Relaxed structures from a DFT study of Sn(NMe2)4 adsorbed on bare Pt(111)

They can include metastable forms and reference structures, such as a clean host or a free molecule. Learned potentials proposed many of the starting structures, and made any amorphous part.

A slab (C8H24N4Pt64Sn), relaxed in r2SCAN+rVV10 with the first 32 atoms held:
101
Lattice="11.1024 0 0 -5.5512 9.615 0 0 0 31" pbc="T T F"
Pt 0 1.603 5
Pt 2.776 1.603 5
Pt 5.551 1.603 5
Pt 8.327 1.603 5
Pt -1.388 4.006 5
Pt 1.388 4.006 5
Pt 4.163 4.006 5
Pt 6.939 4.006 5
Pt -2.776 6.41 5
Pt 0 6.41 5
Pt 2.776 6.41 5
Pt 5.551 6.41 5
Pt -4.163 8.814 5
Pt -1.388 8.814 5
Pt 1.388 8.814 5
Pt 4.163 8.814 5
Pt 1.388 0.801 7.266
Pt 4.163 0.801 7.266
Pt 6.939 0.801 7.266
Pt 9.715 0.801 7.266
Pt 0 3.205 7.266
Pt 2.776 3.205 7.266
Pt 5.551 3.205 7.266
Pt 8.327 3.205 7.266
Pt -1.388 5.609 7.266
Pt 1.388 5.609 7.266
Pt 4.163 5.609 7.266
Pt 6.939 5.609 7.266
Pt -2.776 8.012 7.266
Pt 0 8.012 7.266
Pt 2.776 8.012 7.266
Pt 5.551 8.012 7.266
Pt 1.387 2.408 9.487
Pt 4.16 2.4 9.502
Pt 6.934 2.396 9.494
Pt 9.713 2.399 9.494
Pt -0.001 4.828 9.546
Pt 2.776 4.836 9.523
Pt 5.543 4.806 9.494
Pt 8.318 4.802 9.501
Pt -1.371 7.2 9.546
Pt 6.935 7.212 9.493
Pt -2.773 9.613 9.487
Pt 0.026 9.601 9.525
Pt 5.524 9.599 9.538
Pt 1.375 7.204 9.567
Pt 4.145 7.225 9.556
Pt 2.781 9.59 9.555
Pt 0.009 1.615 11.774
Pt 2.772 1.602 11.798
Pt 5.538 1.602 11.788
Pt 8.296 1.61 11.766
Pt -1.417 3.981 11.772
Pt 1.398 3.974 11.771
Pt 4.154 3.996 11.787
Pt 6.918 3.993 11.793
Pt -2.814 6.398 11.774
Pt 5.547 6.379 11.768
Pt -4.147 8.817 11.775
Pt -1.416 8.84 11.773
Pt 2.764 6.387 11.879
Pt 1.359 8.813 11.882
Pt -0.057 6.387 11.959
Pt 4.197 8.826 11.957
N -0.006 6.411 14.039
N 4.152 8.803 14.036
H -0.63 1.155 14.234
H -0.784 4.446 14.23
H 5.447 7.141 14.221
Sn 2.076 7.601 14.207
H -1.291 8.08 14.222
H 5.462 0.208 14.272
H 8.695 1.03 14.279
H 0.993 4.564 14.285
H 4.262 5.396 14.264
H -2.091 6.508 14.418
H -4.864 8.718 14.414
C 9.626 0.542 14.583
C 0.063 5.056 14.585
C -1.17 7.074 14.628
C 5.321 8.147 14.625
H 3.256 4.238 15.127
C 5.94 0.381 15.239
H 6.461 1.351 15.164
C 3.775 5.208 15.222
N 2.88 6.282 15.586
N 1.28 8.916 15.594
H 9.669 0.492 15.676
H 0.013 5.105 15.677
H -1.028 7.145 15.713
H 5.179 8.076 15.711
H 5.15 0.494 15.997
H 4.557 5.084 15.987
H 1.805 4.952 16.837
C 2.184 5.985 16.817
C 1.972 9.195 16.831
H 7.903 0.613 16.866
H 1.342 6.661 16.974
H 2.813 8.517 16.981
H 2.861 6.089 17.68
H 1.293 9.08 17.69

The free adsorbate (C8H24N4Sn), relaxed in r2SCAN+rVV10:
37
C8H24N4Sn
Sn -0.013 -0.044 0.062
C 1.171 1.37 -2.321
N 1.494 0.53 -1.186
C 2.788 0.846 -0.615
H 1.919 1.234 -3.114
H 1.149 2.446 -2.08
H 0.2 1.095 -2.737
H 2.987 0.211 0.251
H 2.88 1.898 -0.298
H 3.58 0.661 -1.354
C -2.439 0.376 -1.722
N -1.702 -0.582 -0.925
C -1.782 -1.928 -1.455
H -2.322 1.386 -1.324
H -3.512 0.138 -1.707
H -2.127 0.392 -2.779
H -1.391 -2.015 -2.482
H -1.224 -2.621 -0.822
H -2.827 -2.265 -1.475
C 0.363 2.219 1.99
N -0.604 1.261 1.497
C -1.965 1.748 1.559
H 0.141 2.477 3.035
H 1.37 1.798 1.967
H 0.376 3.162 1.419
H -2.244 1.951 2.602
H -2.655 0.999 1.168
H -2.118 2.684 0.996
C 1.635 -2.56 0.34
N 0.846 -1.577 1.048
C 0.231 -2.095 2.251
H 2.047 -2.132 -0.576
H 1.056 -3.458 0.067
H 2.475 -2.898 0.963
H -0.345 -1.313 2.749
H 1 -2.444 2.953
H -0.441 -2.947 2.055

A slab (C8H24N4Pt64Sn), relaxed in rev-vdW-DF2 with the first 32 atoms held:
101
Lattice="11.1835 0 0 -5.5917 9.6852 0 0 0 31.2263" pbc="T T F"
Pt 0 1.615 5.037
Pt 2.796 1.615 5.037
Pt 5.591 1.615 5.037
Pt 8.388 1.615 5.037
Pt -1.398 4.035 5.037
Pt 1.398 4.035 5.037
Pt 4.193 4.035 5.037
Pt 6.99 4.035 5.037
Pt -2.796 6.457 5.037
Pt 0 6.457 5.037
Pt 2.796 6.457 5.037
Pt 5.592 6.457 5.037
Pt -4.193 8.878 5.037
Pt -1.398 8.878 5.037
Pt 1.398 8.878 5.037
Pt 4.193 8.878 5.037
Pt 1.398 0.807 7.319
Pt 4.193 0.807 7.319
Pt 6.99 0.807 7.319
Pt 9.786 0.807 7.319
Pt 0 3.228 7.319
Pt 2.796 3.228 7.319
Pt 5.592 3.228 7.319
Pt 8.388 3.228 7.319
Pt -1.398 5.65 7.319
Pt 1.398 5.65 7.319
Pt 4.193 5.65 7.319
Pt 6.99 5.65 7.319
Pt -2.796 8.07 7.319
Pt 0 8.07 7.319
Pt 2.796 8.07 7.319
Pt 5.592 8.07 7.319
Pt 2.799 -0.001 9.556
Pt 1.399 2.425 9.556
Pt 4.191 2.419 9.571
Pt 6.985 2.415 9.562
Pt 9.785 2.417 9.562
Pt 5.584 4.843 9.563
Pt 8.379 4.838 9.569
Pt 0 4.863 9.613
Pt 2.797 4.872 9.591
Pt -1.381 7.253 9.614
Pt 1.386 7.257 9.636
Pt 4.177 7.28 9.624
Pt 6.986 7.266 9.562
Pt 0.026 9.672 9.593
Pt 2.802 9.661 9.622
Pt 5.567 9.67 9.606
Pt 8.359 1.625 11.846
Pt 0.013 1.631 11.854
Pt 2.796 1.615 11.88
Pt 5.581 1.616 11.87
Pt -1.426 4.012 11.853
Pt 1.411 4.006 11.851
Pt 4.188 4.027 11.869
Pt 6.971 4.025 11.876
Pt -2.833 6.446 11.854
Pt 5.591 6.43 11.851
Pt -4.173 8.883 11.855
Pt -1.422 8.905 11.855
Pt -0.056 6.433 12.042
Pt 2.789 6.438 11.96
Pt 1.372 8.879 11.961
Pt 4.233 8.895 12.041
N -0.012 6.446 14.141
N 4.192 8.886 14.139
H -0.639 1.181 14.338
H -0.778 4.468 14.338
H 5.494 7.218 14.329
Sn 2.092 7.663 14.321
H -1.308 8.119 14.326
H 5.506 0.19 14.392
H 8.756 1.046 14.366
H 1.011 4.599 14.375
H 4.285 5.463 14.384
H -2.106 6.534 14.526
H -4.898 8.807 14.528
C 9.692 0.558 14.685
C 0.074 5.089 14.688
C -1.18 7.107 14.735
C 5.361 8.23 14.736
H 6.488 1.353 15.305
H 3.296 4.29 15.276
C 5.974 0.369 15.371
C 3.811 5.273 15.358
N 2.909 6.343 15.731
N 1.282 8.98 15.738
H 9.727 0.512 15.787
H 0.033 5.136 15.79
H -1.036 7.178 15.829
H 5.215 8.16 15.83
H 5.168 0.473 16.127
H 4.612 5.159 16.118
H 7.962 0.628 16.994
H 1.821 4.998 16.975
C 2.208 6.038 16.961
C 1.983 9.273 16.971
H 1.364 6.722 17.125
H 2.826 8.587 17.13
H 2.891 6.132 17.831
H 1.297 9.174 17.838

A slab (C8H24N4Pt64Sn), relaxed in vdW-DF2 with the first 32 atoms held:
101
Lattice="11.6431 0 0 -5.8215 10.0832 0 0 0 32.5097" pbc="T T F"
Pt 0 1.681 5.243
Pt 2.911 1.681 5.243
Pt 5.821 1.681 5.243
Pt 8.732 1.681 5.243
Pt -1.456 4.201 5.243
Pt 1.456 4.201 5.243
Pt 4.366 4.201 5.243
Pt 7.277 4.201 5.243
Pt -2.911 6.722 5.243
Pt 0 6.722 5.243
Pt 2.911 6.722 5.243
Pt 5.821 6.722 5.243
Pt -4.366 9.243 5.243
Pt -1.456 9.243 5.243
Pt 1.456 9.243 5.243
Pt 4.366 9.243 5.243
Pt 1.456 0.84 7.62
Pt 4.366 0.84 7.62
Pt 7.277 0.84 7.62
Pt 10.188 0.84 7.62
Pt 0 3.361 7.62
Pt 2.911 3.361 7.62
Pt 5.821 3.361 7.62
Pt 8.732 3.361 7.62
Pt -1.456 5.882 7.62
Pt 1.456 5.882 7.62
Pt 4.366 5.882 7.62
Pt 7.277 5.882 7.62
Pt -2.911 8.402 7.62
Pt 0 8.402 7.62
Pt 2.911 8.402 7.62
Pt 5.821 8.402 7.62
Pt 1.451 2.526 9.935
Pt 7.266 2.506 9.946
Pt 10.181 2.507 9.945
Pt 5.804 5.04 9.947
Pt 7.264 7.564 9.945
Pt -2.909 10.077 9.935
Pt 4.358 2.515 9.958
Pt 8.717 5.033 9.953
Pt -0.005 5.072 10.023
Pt 2.907 5.09 9.991
Pt -1.429 7.541 10.029
Pt 1.437 7.552 10.048
Pt 4.33 7.582 10.039
Pt 2.91 10.041 10.036
Pt 0.039 10.055 9.994
Pt 5.771 10.053 10.014
Pt 0.016 1.704 12.335
Pt 8.673 1.677 12.327
Pt -1.516 4.149 12.333
Pt 1.466 4.153 12.335
Pt -2.992 6.697 12.337
Pt 5.796 6.675 12.332
Pt -4.338 9.249 12.339
Pt -1.502 9.278 12.342
Pt 2.907 1.68 12.374
Pt 5.797 1.67 12.364
Pt 4.341 4.188 12.364
Pt 7.228 4.173 12.368
Pt 2.871 6.696 12.501
Pt 1.403 9.217 12.502
Pt -0.126 6.665 12.61
Pt 4.438 9.276 12.604
N -0.043 6.69 14.767
N 4.356 9.245 14.758
H 9.169 1.026 15.002
H 10.942 1.15 15.019
H -0.801 4.699 15.021
H 0.971 4.828 15.006
H 5.67 7.577 14.96
Sn 2.152 7.968 14.961
H -1.362 8.353 14.969
H 5.696 0.064 15.09
H 4.426 5.785 15.09
H -2.14 6.779 15.211
H -5.19 9.149 15.204
C 10.087 0.534 15.328
C 0.052 5.317 15.333
C -1.223 7.357 15.384
C 5.533 8.572 15.376
H 6.751 1.252 15.859
H 3.375 4.604 15.877
C 6.217 0.3 16.016
C 3.912 5.557 16.022
H 10.094 0.467 16.421
H 0.043 5.38 16.426
N 3.023 6.655 16.427
N 1.288 9.291 16.425
H -1.053 7.444 16.464
H 5.362 8.485 16.456
H 5.464 0.473 16.801
H 4.67 5.391 16.802
H 8.267 0.583 17.596
H 1.865 5.289 17.61
C 2.027 9.649 17.643
C 2.287 6.305 17.65
H 1.477 7.007 17.842
H 2.841 8.951 17.835
H 2.972 6.331 18.512
H 1.345 9.625 18.507
